Relaxed structures from a DFT study of these cases:
- TaCl5 adsorbed on a full inhibitor layer of butanethiol (bound by BuSH → C4H9S* + ½ H2; 6.1 per nm²) on bare Cu(111)
- the reaction [C4H9S]* + TaCl5 → Cl* + [C4H9S]TaCl4 at a full inhibitor layer of butanethiol (bound by BuSH → C4H9S* + ½ H2; 6.1 per nm²) on bare Cu(111)
- TaCl5 adsorbed on a full inhibitor layer of butanethiol (bound by BuSH → C4H9S* + ½ H2; 6.1 per nm²), less one molecule per cell, on bare Cu(111)
- the reaction TaCl5 → TaCl4* + Cl* at a full inhibitor layer of butanethiol (bound by BuSH → C4H9S* + ½ H2; 6.1 per nm²), less one molecule per cell, on bare Cu(111)
- the reaction [C4H9S]* + TaCl5 → Cl* + [C4H9S]TaCl4 at a full inhibitor layer of butanethiol (bound by BuSH → C4H9S* + ½ H2; 6.1 per nm²), less one molecule per cell, on bare Cu(111)

They can include metastable forms and reference structures, such as a clean host or a free molecule. Learned potentials proposed many of the starting structures, and made any amorphous part.

A slab (C32Cl5Cu108H72S8Ta), relaxed in r2SCAN+rVV10 with the first 54 atoms held:
226
Lattice="13.0813 0 0 -6.5407 11.3288 0 0 0 30" pbc="T T F"
Cu 2.907 0 6
Cu 7.267 0 6
Cu 11.628 0 6
Cu 0.727 1.259 6
Cu 5.087 1.259 6
Cu 9.448 1.259 6
Cu -1.454 2.518 6
Cu 2.907 2.518 6
Cu 7.267 2.518 6
Cu 0.727 3.776 6
Cu 5.087 3.776 6
Cu 9.448 3.776 6
Cu -1.454 5.035 6
Cu 2.907 5.035 6
Cu 7.267 5.035 6
Cu -3.634 6.294 6
Cu 0.727 6.294 6
Cu 5.087 6.294 6
Cu -1.454 7.553 6
Cu 2.907 7.553 6
Cu 7.267 7.553 6
Cu -3.634 8.811 6
Cu 0.727 8.811 6
Cu 5.087 8.811 6
Cu -5.814 10.07 6
Cu -1.453 10.07 6
Cu 2.907 10.07 6
Cu 1.454 0 8.056
Cu 5.814 0 8.056
Cu 10.174 0 8.056
Cu -0.727 1.259 8.056
Cu 3.634 1.259 8.056
Cu 7.994 1.259 8.056
Cu 1.454 2.518 8.056
Cu 5.814 2.518 8.056
Cu 10.174 2.518 8.056
Cu -0.727 3.776 8.056
Cu 3.634 3.776 8.056
Cu 7.994 3.776 8.056
Cu -2.907 5.035 8.056
Cu 1.454 5.035 8.056
Cu 5.814 5.035 8.056
Cu -0.727 6.294 8.056
Cu 3.634 6.294 8.056
Cu 7.994 6.294 8.056
Cu -2.907 7.553 8.056
Cu 1.454 7.553 8.056
Cu 5.814 7.553 8.056
Cu -5.087 8.811 8.056
Cu -0.727 8.811 8.056
Cu 3.634 8.811 8.056
Cu -2.907 10.07 8.056
Cu 1.454 10.07 8.056
Cu 5.814 10.07 8.056
Cu 2.171 1.248 10.139
Cu 6.531 1.244 10.131
Cu 10.887 1.244 10.138
Cu -0.007 2.502 10.072
Cu 4.359 2.523 10.113
Cu 8.721 2.522 10.103
Cu 2.187 3.748 10.089
Cu 6.525 3.744 10.102
Cu 10.894 3.746 10.093
Cu -0.031 5.024 10.076
Cu 4.358 5.024 10.098
Cu 8.721 5.024 10.103
Cu -2.188 6.303 10.091
Cu 2.187 6.301 10.089
Cu 6.524 6.303 10.102
Cu -0.006 7.546 10.073
Cu 4.36 7.524 10.114
Cu 8.721 7.527 10.102
Cu -2.191 8.805 10.134
Cu 2.173 8.802 10.135
Cu 6.531 8.805 10.13
Cu -4.358 10.064 10.091
Cu 0.004 10.064 10.1
Cu 4.366 10.067 10.093
Cu -2.176 11.315 10.093
Cu 2.183 11.315 10.094
Cu 6.545 11.313 10.102
Cu 5.095 1.277 12.142
Cu -1.431 2.566 12.143
Cu 0.726 3.8 12.079
Cu -1.444 5.027 12.1
Cu 2.864 5.026 12.093
Cu 7.279 5.025 12.061
Cu 0.728 6.25 12.079
Cu -1.433 7.484 12.144
Cu -3.624 8.787 12.145
Cu 5.092 8.773 12.141
Cu -5.805 10.116 12.137
Cu -1.442 10.116 12.145
Cu 2.915 10.115 12.128
Cu -3.628 11.264 12.132
Cu 0.738 11.26 12.139
Cu 0.725 1.287 12.159
Cu 9.455 1.267 12.152
Cu 2.874 2.598 12.184
Cu 7.272 2.581 12.153
Cu 5.088 3.776 12.199
Cu 9.473 3.754 12.18
Cu -3.61 6.298 12.178
Cu 5.089 6.271 12.203
Cu 2.877 7.452 12.182
Cu 7.269 7.469 12.151
Cu 0.731 8.766 12.152
Cu 5.098 11.261 12.153
S 3.572 1.242 13.87
S 12.261 1.245 13.914
S 7.911 1.259 13.891
S -0.798 8.79 13.905
S 3.56 8.801 13.871
S 7.925 8.775 13.884
S 10.043 5.032 14.016
S 5.01 5.02 14.101
H 7.204 4.142 14.638
H -0.851 4.182 14.641
H 7.187 5.914 14.671
H -0.913 5.956 14.733
C -1.447 5.035 14.98
C 6.638 5.016 14.974
H 1.004 0.388 15.237
H 5.422 9.446 15.245
H 5.404 0.547 15.26
H 9.75 0.561 15.276
H 0.896 2.151 15.339
H 5.143 2.305 15.326
H 9.516 2.32 15.322
H -3.554 7.657 15.275
H 5.15 7.689 15.268
H 0.896 7.773 15.29
C 4.665 8.665 15.35
H -3.301 9.414 15.276
H 1.036 9.537 15.276
C 0.317 1.226 15.381
C 4.651 1.33 15.373
C 9.006 1.354 15.383
C -4.053 8.627 15.366
C 0.333 8.706 15.375
C -1.725 4.937 16.466
C 6.467 4.986 16.48
H 3.282 0.203 16.576
H 7.677 0.238 16.646
H 12.033 0.162 16.649
C 3.824 1.156 16.632
C -4.86 8.745 16.643
C 3.866 8.806 16.63
H 3.342 9.771 16.627
C -0.481 1.101 16.666
C 8.191 1.207 16.655
H 3.065 1.944 16.685
H 11.857 1.906 16.721
H 7.405 1.971 16.685
H -2.34 4.052 16.666
H -1.204 7.967 16.683
H 3.093 8.031 16.67
H 7.431 7.986 16.657
C -0.475 8.785 16.655
H -5.37 9.717 16.662
H -1.06 9.714 16.652
H 5.9 4.095 16.778
H 8.411 4.146 16.81
H -2.315 5.8 16.795
H 5.87 5.846 16.806
H 8.377 5.888 16.844
H 0.148 3.991 16.919
H 0.18 5.732 17.096
C 7.826 5 17.169
C -0.438 4.845 17.278
H 1.199 0.388 17.807
H 5.491 0.454 17.8
H 9.881 0.593 17.837
H -3.168 9.332 17.832
H 5.574 9.426 17.785
H 1.164 9.52 17.84
C 0.41 1.141 17.905
C 4.673 1.176 17.901
C 9.058 1.313 17.907
H 0.925 2.108 17.949
H 9.526 2.305 17.938
H -3.509 7.618 17.884
H 5.21 7.719 17.912
H 0.94 7.789 17.946
C -3.985 8.605 17.886
C 0.397 8.74 17.907
C 4.748 8.713 17.872
H 5.146 2.159 18.012
Cl 3.445 4.993 18.597
C 7.725 4.962 18.684
C -0.723 4.696 18.765
H -1.404 3.86 18.946
H 7.232 4.049 19.02
C 3.856 0.859 19.146
H 7.132 5.8 19.063
H -3.177 11.216 19.054
H 7.842 0.069 19.206
C -0.358 0.909 19.199
C 8.272 1.074 19.189
H 8.709 5.007 19.158
H -1.193 5.597 19.168
C -4.763 8.798 19.181
C -0.412 8.921 19.184
C 3.973 8.97 19.156
H -5.22 9.791 19.221
H -0.953 9.871 19.176
H 3.532 9.972 19.154
H 5.717 11.25 19.21
H 3.079 1.609 19.307
H 11.93 1.649 19.326
H 7.448 1.784 19.288
H 0.187 4.52 19.339
H -1.149 8.122 19.297
H 7.515 8.064 19.271
H 3.157 8.253 19.274
H 4.481 0.838 20.039
H 4.615 8.891 20.034
H 0.302 0.979 20.067
H 8.908 1.178 20.071
H -4.115 8.695 20.053
H 0.23 8.906 20.065
Cl 5.257 3.494 20.918
Ta 3.436 4.96 20.883
Cl 1.641 6.462 20.922
Cl 2.129 3.375 21.869
Cl 4.684 6.468 22.058

A slab (C32Cl5Cu108H72S8Ta), relaxed in r2SCAN+rVV10 with the first 54 atoms held:
226
Lattice="13.0813 0 0 -6.5407 11.3288 0 0 0 30" pbc="T T F"
Cu 2.907 0 6
Cu 7.267 0 6
Cu 11.628 0 6
Cu 0.727 1.259 6
Cu 5.087 1.259 6
Cu 9.448 1.259 6
Cu -1.454 2.518 6
Cu 2.907 2.518 6
Cu 7.267 2.518 6
Cu 0.727 3.776 6
Cu 5.087 3.776 6
Cu 9.448 3.776 6
Cu -1.454 5.035 6
Cu 2.907 5.035 6
Cu 7.267 5.035 6
Cu -3.634 6.294 6
Cu 0.727 6.294 6
Cu 5.087 6.294 6
Cu -1.454 7.553 6
Cu 2.907 7.553 6
Cu 7.267 7.553 6
Cu -3.634 8.811 6
Cu 0.727 8.811 6
Cu 5.087 8.811 6
Cu -5.814 10.07 6
Cu -1.453 10.07 6
Cu 2.907 10.07 6
Cu 1.454 0 8.056
Cu 5.814 0 8.056
Cu 10.174 0 8.056
Cu -0.727 1.259 8.056
Cu 3.634 1.259 8.056
Cu 7.994 1.259 8.056
Cu 1.454 2.518 8.056
Cu 5.814 2.518 8.056
Cu 10.174 2.518 8.056
Cu -0.727 3.776 8.056
Cu 3.634 3.776 8.056
Cu 7.994 3.776 8.056
Cu -2.907 5.035 8.056
Cu 1.454 5.035 8.056
Cu 5.814 5.035 8.056
Cu -0.727 6.294 8.056
Cu 3.634 6.294 8.056
Cu 7.994 6.294 8.056
Cu -2.907 7.553 8.056
Cu 1.454 7.553 8.056
Cu 5.814 7.553 8.056
Cu -5.087 8.811 8.056
Cu -0.727 8.811 8.056
Cu 3.634 8.811 8.056
Cu -2.907 10.07 8.056
Cu 1.454 10.07 8.056
Cu 5.814 10.07 8.056
Cu 6.547 1.247 10.123
Cu 10.894 1.241 10.131
Cu 2.167 1.252 10.103
Cu -0.005 2.519 10.074
Cu 4.354 2.495 10.093
Cu 8.724 2.522 10.112
Cu 6.545 3.741 10.091
Cu 2.179 3.757 10.082
Cu 10.891 3.75 10.094
Cu -0.022 5.023 10.112
Cu 4.348 5.028 10.113
Cu 8.727 5.026 10.108
Cu -2.197 6.295 10.077
Cu 2.185 6.287 10.116
Cu 6.512 6.293 10.127
Cu -0.009 7.55 10.068
Cu 4.364 7.526 10.11
Cu 8.718 7.528 10.105
Cu -2.191 8.825 10.139
Cu 2.188 8.802 10.112
Cu 6.537 8.798 10.133
Cu -4.362 10.071 10.087
Cu -0.006 10.067 10.133
Cu 4.373 10.062 10.097
Cu -2.167 11.292 10.128
Cu 2.182 11.315 10.091
Cu 6.54 11.306 10.094
Cu 2.857 0.013 12.116
Cu 0.717 1.271 12.104
Cu 5.126 1.268 12.14
Cu 9.468 1.278 12.143
Cu 2.941 2.493 12.129
Cu -1.442 2.566 12.133
Cu 0.697 3.81 12.113
Cu 5.109 3.755 12.098
Cu 2.898 5.005 12.135
Cu 7.265 5.006 12.071
Cu -1.463 5.053 12.127
Cu 0.714 6.301 12.097
Cu -1.502 7.519 12.083
Cu -3.652 8.815 12.133
Cu 0.803 8.792 12.12
Cu 5.103 8.756 12.144
Cu -5.813 10.102 12.143
Cu 2.928 10.135 12.118
Cu 0.754 11.286 12.147
Cu 7.27 2.584 12.205
Cu 9.468 3.755 12.189
Cu -3.634 6.304 12.183
Cu 7.24 7.438 12.174
Cu 2.914 7.467 12.171
Cu 5.099 11.267 12.165
Cu 5.064 6.21 12.279
Cu -1.428 10.058 12.346
S 4.182 0.321 13.943
S 8.035 1.249 13.932
S 12.381 1.207 13.905
S -0.487 8.571 13.906
S 7.943 8.737 13.89
S 3.628 8.965 13.882
Cl 2.071 3.558 13.988
S 10.113 5.023 14.015
H 7.095 5.277 14.296
S 4.781 5.575 14.72
H -0.761 4.286 14.765
H -0.986 6.042 14.937
H 1.452 1.299 15.025
C -1.447 5.067 15.103
H 5.252 10.216 15.108
H 9.973 0.646 15.222
C 6.522 5.403 15.225
Cl 1.759 6.549 15.243
H -3.482 7.598 15.212
H -3.261 9.366 15.237
C 0.483 0.884 15.303
H 5.826 1.379 15.302
H 4.324 2.322 15.285
H 9.626 2.378 15.326
H 5.462 8.473 15.341
C -3.991 8.558 15.336
C 4.73 9.284 15.328
H -0.2 10.472 15.337
C 4.74 1.319 15.4
C 9.183 1.38 15.391
C 0.113 9.432 15.429
H 1.204 9.386 15.374
H -5.963 11.126 15.362
H 6.942 3.354 15.597
H 6.81 6.364 15.647
C 6.766 4.256 16.19
H -0.03 2.587 16.487
C -1.87 4.878 16.546
C -0.065 1.497 16.577
H -0.153 7.697 16.637
C -4.775 8.641 16.631
C 3.976 9.369 16.639
H 3.187 10.125 16.578
H 8.008 0.141 16.684
C 4.316 0.653 16.697
C 8.446 1.143 16.697
H 11.957 1.238 16.68
H 10.791 3.874 16.667
Ta 3.355 5.777 16.669
H 7.546 7.855 16.657
H -1.521 8.785 16.657
C -0.429 8.751 16.668
H -5.318 9.589 16.663
H -1.976 10.918 16.659
H 3.227 0.701 16.785
H 7.613 1.841 16.78
H 8.804 3.972 16.802
H 5.864 4.067 16.773
H -2.679 5.581 16.767
H 3.448 8.431 16.847
C 7.936 4.53 17.144
H 8.22 5.586 17.077
Cl 2.861 3.649 17.218
H 0.029 4.344 17.436
H -0.298 6.048 17.437
C -0.77 5.077 17.577
H 5.289 10.716 17.637
H 5.822 9.059 17.684
H 10.221 0.643 17.802
C 0.694 1.052 17.825
H 1.727 1.388 17.755
Cl 5.245 6.476 17.833
H -3.272 7.629 17.8
C 4.938 9.692 17.779
H 6.044 1.024 17.912
C 4.981 1.27 17.928
C 9.345 1.283 17.926
H 4.931 2.358 17.878
C -3.899 8.526 17.874
H -3.214 9.378 17.904
H -5.803 11.288 17.856
H 9.727 2.307 17.988
H 1.197 9.273 17.964
C 0.105 9.364 17.959
H -0.118 10.433 17.974
Cl 2.177 6.644 18.524
C 7.641 4.188 18.598
H 7.183 3.202 18.674
H 6.943 4.898 19.041
C -1.325 4.986 18.992
C 0.085 1.582 19.115
C 4.367 0.792 19.236
C 8.648 0.912 19.232
H 12.114 1.296 19.205
H 0.138 2.671 19.152
H -1.808 4.021 19.168
H 8.551 4.185 19.203
H -2.073 5.765 19.165
H -0.247 7.644 19.231
H 7.689 7.623 19.164
C -4.714 8.479 19.16
C -0.462 8.712 19.213
C 4.358 9.528 19.176
H 1.727 11.22 19.198
H 3.329 1.121 19.327
H -1.545 8.833 19.27
H -5.321 9.381 19.275
H 3.421 10.07 19.289
H -2.165 11.03 19.303
H 7.802 1.564 19.444
H 4.16 8.479 19.395
H -0.537 5.108 19.739
H 5.054 9.905 19.929
H 0.611 1.193 19.989
H -4.067 8.4 20.036
H 9.337 0.984 20.076
H 4.914 1.181 20.096
H -0.03 9.153 20.114

A slab (C32Cl5Cu108H72S8Ta), relaxed in r2SCAN+rVV10 with the first 54 atoms held:
226
Lattice="13.0813 0 0 -6.5407 11.3288 0 0 0 30" pbc="T T F"
Cu 2.907 0 6
Cu 7.267 0 6
Cu 11.628 0 6
Cu 0.727 1.259 6
Cu 5.087 1.259 6
Cu 9.448 1.259 6
Cu -1.454 2.518 6
Cu 2.907 2.518 6
Cu 7.267 2.518 6
Cu 0.727 3.776 6
Cu 5.087 3.776 6
Cu 9.448 3.776 6
Cu -1.454 5.035 6
Cu 2.907 5.035 6
Cu 7.267 5.035 6
Cu -3.634 6.294 6
Cu 0.727 6.294 6
Cu 5.087 6.294 6
Cu -1.454 7.553 6
Cu 2.907 7.553 6
Cu 7.267 7.553 6
Cu -3.634 8.811 6
Cu 0.727 8.811 6
Cu 5.087 8.811 6
Cu -5.814 10.07 6
Cu -1.453 10.07 6
Cu 2.907 10.07 6
Cu 1.454 0 8.056
Cu 5.814 0 8.056
Cu 10.174 0 8.056
Cu -0.727 1.259 8.056
Cu 3.634 1.259 8.056
Cu 7.994 1.259 8.056
Cu 1.454 2.518 8.056
Cu 5.814 2.518 8.056
Cu 10.174 2.518 8.056
Cu -0.727 3.776 8.056
Cu 3.634 3.776 8.056
Cu 7.994 3.776 8.056
Cu -2.907 5.035 8.056
Cu 1.454 5.035 8.056
Cu 5.814 5.035 8.056
Cu -0.727 6.294 8.056
Cu 3.634 6.294 8.056
Cu 7.994 6.294 8.056
Cu -2.907 7.553 8.056
Cu 1.454 7.553 8.056
Cu 5.814 7.553 8.056
Cu -5.087 8.811 8.056
Cu -0.727 8.811 8.056
Cu 3.634 8.811 8.056
Cu -2.907 10.07 8.056
Cu 1.454 10.07 8.056
Cu 5.814 10.07 8.056
Cu 6.544 1.239 10.126
Cu 10.888 1.244 10.118
Cu 2.17 1.257 10.114
Cu -0.004 2.521 10.08
Cu 4.357 2.492 10.107
Cu 8.72 2.517 10.109
Cu 6.549 3.742 10.091
Cu 2.175 3.759 10.097
Cu 10.887 3.766 10.088
Cu 4.338 5.016 10.092
Cu 8.723 5.027 10.113
Cu -2.189 6.303 10.101
Cu 2.185 6.28 10.146
Cu 6.539 6.292 10.098
Cu -0.01 7.525 10.081
Cu 4.353 7.539 10.089
Cu 8.718 7.533 10.103
Cu -2.199 8.812 10.125
Cu 2.18 8.784 10.117
Cu 6.538 8.8 10.136
Cu 0.009 10.05 10.119
Cu -4.366 10.08 10.091
Cu 4.366 10.059 10.101
Cu -2.179 11.304 10.088
Cu 2.181 11.308 10.086
Cu 6.536 11.312 10.094
Cu -0.017 5.027 10.15
Cu 2.867 0.032 12.132
Cu 9.452 1.244 12.129
Cu 0.741 1.274 12.112
Cu -1.463 2.557 12.097
Cu 5.119 3.761 12.103
Cu 7.251 5 12.107
Cu 5.103 6.226 12.109
Cu -1.513 7.588 12.143
Cu -3.653 8.826 12.132
Cu 0.753 8.753 12.142
Cu 5.116 8.759 12.146
Cu -5.817 10.107 12.145
Cu 2.905 10.072 12.114
Cu 5.066 11.262 12.148
Cu 5.107 1.258 12.154
Cu 2.938 2.51 12.152
Cu 7.253 2.562 12.193
Cu 9.444 3.726 12.176
Cu 0.709 3.784 12.153
Cu -1.482 5.042 12.161
Cu 2.955 4.994 12.179
Cu -3.632 6.31 12.164
Cu 0.756 6.255 12.171
Cu 2.943 7.447 12.216
Cu 7.245 7.427 12.179
Cu -1.42 10.058 12.159
Cu 0.751 11.231 12.158
S 4.277 0.014 13.9
S 12.422 1.127 13.855
S 7.995 1.197 13.904
S -0.117 7.555 13.898
S 7.957 8.694 13.887
S 3.675 8.78 13.901
Cl 2.175 3.669 14.048
S 9.98 4.941 14
H -1.378 3.604 15.038
H -0.927 5.321 15.018
H -0.092 9.681 15.042
H 9.936 0.428 15.096
H 1.257 0.441 15.161
C -1.739 4.619 15.223
H -3.499 7.451 15.152
H 5.7 8.448 15.174
H -3.229 9.209 15.245
C 0.178 0.388 15.331
H 5.808 1.187 15.307
C 9.176 1.176 15.332
H 4.214 1.979 15.305
H 9.646 2.164 15.341
C -3.98 8.418 15.319
C 0.263 8.684 15.315
H 6.422 10.666 15.345
C 4.731 1.02 15.386
C 4.643 8.315 15.411
H 1.354 8.701 15.379
H 4.447 7.252 15.544
H 6.821 3.359 16.259
H 7.524 4.972 16.31
H 0.13 2.154 16.509
H -1.461 8.274 16.528
H 4.466 10.179 16.459
C 4.363 0.262 16.647
C 8.446 0.869 16.625
C -0.257 1.136 16.571
H 11.734 1.219 16.582
C -2.28 4.786 16.631
Cl 2.248 6.094 16.567
H -0.196 7.072 16.64
C -0.377 8.146 16.582
C -4.75 8.485 16.626
C 4.213 9.125 16.618
H -5.323 9.417 16.647
H -1.845 10.552 16.553
H 1.468 11.194 16.563
H 3.272 0.23 16.748
H 7.611 1.564 16.743
S 5.209 5.037 16.656
H -2.69 5.796 16.745
H 7.601 7.668 16.668
H 3.124 9.077 16.728
H 9.962 4.096 16.782
C 6.879 4.274 16.854
H -0.382 5.234 17.549
Cl 2.282 2.961 17.616
H -0.797 3.542 17.555
H 10.169 0.248 17.743
C -1.215 4.539 17.695
H -3.055 9.191 17.734
H 1.304 0.357 17.833
C 9.35 0.962 17.85
H 1.273 8.712 17.828
H 5.954 8.686 17.809
C 0.181 8.803 17.841
H -0.044 9.874 17.833
C 0.213 0.453 17.851
H 6.066 0.693 17.874
C 4.99 0.878 17.893
H 4.869 1.962 17.863
H 9.818 1.954 17.879
H -3.332 7.475 17.899
C -3.842 8.443 17.853
C 4.869 8.605 17.896
H 6.364 10.761 17.858
H 4.663 7.536 17.973
Ta 3.448 4.832 18.143
H 8.351 3.518 18.159
C 7.383 4.023 18.254
H 8.341 5.899 18.609
H 6.723 3.324 18.768
H 6.642 5.877 19.046
C -0.218 1.165 19.128
C -1.761 4.658 19.109
C 7.565 5.286 19.081
C -0.349 8.167 19.119
H 1.614 11.032 19.148
C 4.405 0.332 19.187
C 8.623 0.691 19.16
H 11.779 1.29 19.164
H 0.229 2.157 19.204
H -0.079 7.11 19.16
H -1.436 8.24 19.184
C -4.577 8.706 19.162
C 4.396 9.295 19.166
H -4.995 9.715 19.178
H 4.682 10.347 19.19
H -2.026 10.575 19.243
H 3.34 0.567 19.265
H 7.84 1.428 19.345
H 10.563 3.891 19.295
H -2.228 5.632 19.28
H 7.683 8.004 19.313
H 3.31 9.241 19.259
Cl 2.766 6.391 19.732
Cl 4.539 3.761 19.906
H -0.972 4.531 19.854
H 0.081 0.598 20.012
H 9.313 0.717 20.006
H -3.901 8.616 20.015
H 0.073 8.648 20.005
H 4.823 8.816 20.049
H 4.902 0.763 20.058
C 7.928 4.999 20.53
H 8.831 4.39 20.601
H 7.122 4.461 21.031
H 8.108 5.923 21.084

A slab (C28ClCu108H63S7), relaxed in r2SCAN+rVV10 with the first 54 atoms held:
207
Lattice="13.0813 0 0 -6.5407 11.3288 0 0 0 30" pbc="T T F"
Cu 2.907 0 6
Cu 7.267 0 6
Cu 11.628 0 6
Cu 0.727 1.259 6
Cu 5.087 1.259 6
Cu 9.448 1.259 6
Cu -1.454 2.518 6
Cu 2.907 2.518 6
Cu 7.267 2.518 6
Cu 0.727 3.776 6
Cu 5.087 3.776 6
Cu 9.448 3.776 6
Cu -1.454 5.035 6
Cu 2.907 5.035 6
Cu 7.267 5.035 6
Cu -3.634 6.294 6
Cu 0.727 6.294 6
Cu 5.087 6.294 6
Cu -1.454 7.553 6
Cu 2.907 7.553 6
Cu 7.267 7.553 6
Cu -3.634 8.811 6
Cu 0.727 8.811 6
Cu 5.087 8.811 6
Cu -5.814 10.07 6
Cu -1.453 10.07 6
Cu 2.907 10.07 6
Cu 1.454 0 8.056
Cu 5.814 0 8.056
Cu 10.174 0 8.056
Cu -0.727 1.259 8.056
Cu 3.634 1.259 8.056
Cu 7.994 1.259 8.056
Cu 1.454 2.518 8.056
Cu 5.814 2.518 8.056
Cu 10.174 2.518 8.056
Cu -0.727 3.776 8.056
Cu 3.634 3.776 8.056
Cu 7.994 3.776 8.056
Cu -2.907 5.035 8.056
Cu 1.454 5.035 8.056
Cu 5.814 5.035 8.056
Cu -0.727 6.294 8.056
Cu 3.634 6.294 8.056
Cu 7.994 6.294 8.056
Cu -2.907 7.553 8.056
Cu 1.454 7.553 8.056
Cu 5.814 7.553 8.056
Cu -5.087 8.811 8.056
Cu -0.727 8.811 8.056
Cu 3.634 8.811 8.056
Cu -2.907 10.07 8.056
Cu 1.454 10.07 8.056
Cu 5.814 10.07 8.056
Cu 6.536 1.243 10.142
Cu 10.889 1.244 10.131
Cu 2.156 1.264 10.11
Cu -0.006 2.529 10.095
Cu 4.351 2.496 10.092
Cu 8.723 2.519 10.112
Cu 6.541 3.748 10.089
Cu 10.881 3.744 10.105
Cu 2.181 3.751 10.134
Cu -0.007 5.027 10.09
Cu 4.326 5.02 10.094
Cu 8.715 5.022 10.103
Cu -2.207 6.297 10.082
Cu 2.176 6.297 10.125
Cu 6.545 6.304 10.088
Cu -0.005 7.535 10.104
Cu 4.348 7.539 10.076
Cu 8.72 7.525 10.121
Cu -2.201 8.812 10.109
Cu 2.171 8.8 10.127
Cu 6.539 8.806 10.126
Cu -4.365 10.066 10.074
Cu 0.002 10.06 10.106
Cu 4.363 10.07 10.104
Cu -2.166 11.319 10.112
Cu 2.186 11.299 10.11
Cu 6.545 11.317 10.095
Cu 0.715 1.284 12.139
Cu 9.448 1.261 12.147
Cu 0.717 3.785 12.147
Cu 5.088 3.792 12.082
Cu -1.468 5.044 12.06
Cu 7.226 5.039 12.088
Cu 0.7 6.294 12.146
Cu 5.096 6.26 12.092
Cu -1.511 7.498 12.1
Cu -3.666 8.814 12.14
Cu 0.761 8.779 12.142
Cu 5.093 8.764 12.113
Cu -3.658 11.322 12.072
Cu 0.741 11.251 12.145
Cu 5.103 11.259 12.15
Cu 5.115 1.273 12.189
Cu 2.899 2.501 12.203
Cu -1.453 2.583 12.152
Cu 7.256 2.615 12.162
Cu 9.453 3.779 12.212
Cu 2.949 5.022 12.17
Cu 9.433 6.288 12.208
Cu 2.953 7.498 12.182
Cu 7.238 7.472 12.195
Cu -5.805 10.123 12.152
Cu -1.496 10.108 12.158
Cu 2.959 10.078 12.183
S -0.705 8.867 13.847
S 7.887 1.281 13.875
S 12.23 1.256 13.903
S 7.865 8.836 13.929
S 3.026 8.778 14.036
S 3.909 1.629 14.065
S 9.469 5.048 14.112
Cl 1.471 5.053 14.074
H 4.674 3.913 14.384
H -1.408 4.187 14.642
H -1.446 5.957 14.734
H 1.137 0.478 15.042
C 4.613 3.037 15.043
C -1.989 5.044 14.997
H 4.987 7.724 14.996
H 5.135 9.488 15.01
H -3.272 7.989 15.083
H -3.322 9.767 15.096
H 9.761 2.088 15.151
H 0.932 2.231 15.186
C 4.454 8.655 15.204
C -3.912 8.86 15.247
H 0.708 10.239 15.202
C 0.416 1.271 15.255
C 9.013 1.317 15.342
H 5.632 2.753 15.319
H 9.513 0.344 15.354
C -0.21 9.692 15.423
H -1.004 10.407 15.659
H 2.7 3.403 15.921
H 4.082 5.464 16.122
C 3.744 3.351 16.245
H 0.785 7.969 16.201
C -2.199 4.954 16.497
C -0.008 8.66 16.512
H 12.312 0.104 16.612
C -0.268 1.08 16.594
C 8.237 1.581 16.619
H 7.831 2.598 16.591
H -0.919 8.062 16.625
C 3.908 8.695 16.622
C -4.577 8.832 16.608
H 7.379 0.901 16.682
H 12.022 1.829 16.71
H 10.272 4.072 16.728
H 3.164 7.899 16.748
H 7.917 7.912 16.705
H -5.288 9.663 16.675
H -2.774 5.823 16.843
H 3.373 9.642 16.765
H -0.297 4.021 16.867
C 4.11 4.684 16.892
H 3.809 2.539 16.979
H -0.272 5.761 17.015
C -0.872 4.874 17.247
H 5.139 4.652 17.268
H 5.788 9.283 17.485
H 1.533 0.479 17.616
H 2.132 5.163 17.62
H 5.455 7.571 17.611
H -2.989 9.853 17.641
H -2.861 8.105 17.688
C 4.991 8.561 17.687
H 1.274 9.883 17.732
C 0.706 1.184 17.764
H 9.961 2.098 17.805
H 1.158 2.182 17.769
C -3.575 8.933 17.753
C 0.352 9.302 17.847
H 9.55 0.399 17.85
C 9.114 1.405 17.857
C 3.145 5.045 18.015
H -0.43 10.018 18.128
H 3.427 5.978 18.506
H 1.283 7.529 18.677
H 3.117 4.262 18.778
C -1.065 4.749 18.751
H -1.642 3.853 18.997
C 0.525 8.268 18.951
C 0.02 0.915 19.097
H -1.613 5.607 19.149
H -0.409 7.729 19.127
C 4.45 8.782 19.093
C -4.26 8.911 19.114
H 6.119 11.244 19.114
H 7.513 0.923 19.234
C 8.344 1.626 19.151
H 7.929 2.636 19.19
H -4.965 9.74 19.209
H 4.016 9.782 19.189
H -0.787 1.631 19.269
H -0.11 4.688 19.278
H 8.261 7.984 19.251
H 3.664 8.064 19.337
H 5.235 8.687 19.846
H 0.717 0.989 19.933
H 0.83 8.729 19.893
H -3.538 8.991 19.929
H 8.983 1.492 20.026

A molecule (C4Cl4H9STa), relaxed in r2SCAN+rVV10:
19
C4Cl4H9STa
C 0.524 -0.247 2.884
C -0.338 0.281 1.746
C -0.518 -0.748 0.638
C -1.405 -0.288 -0.506
S -0.739 1.166 -1.41
H 0.645 0.498 3.671
H 0.081 -1.139 3.333
H 1.52 -0.518 2.526
H 0.113 1.187 1.33
H -1.321 0.575 2.128
H 0.457 -1.052 0.244
H -0.976 -1.654 1.054
H -2.367 0.07 -0.132
H -1.583 -1.079 -1.231
Ta 0.905 0.659 -2.985
Cl 1.055 2.961 -3.204
Cl 0.578 -1.612 -2.639
Cl 0.304 0.445 -5.177
Cl 3.064 0.497 -2.271
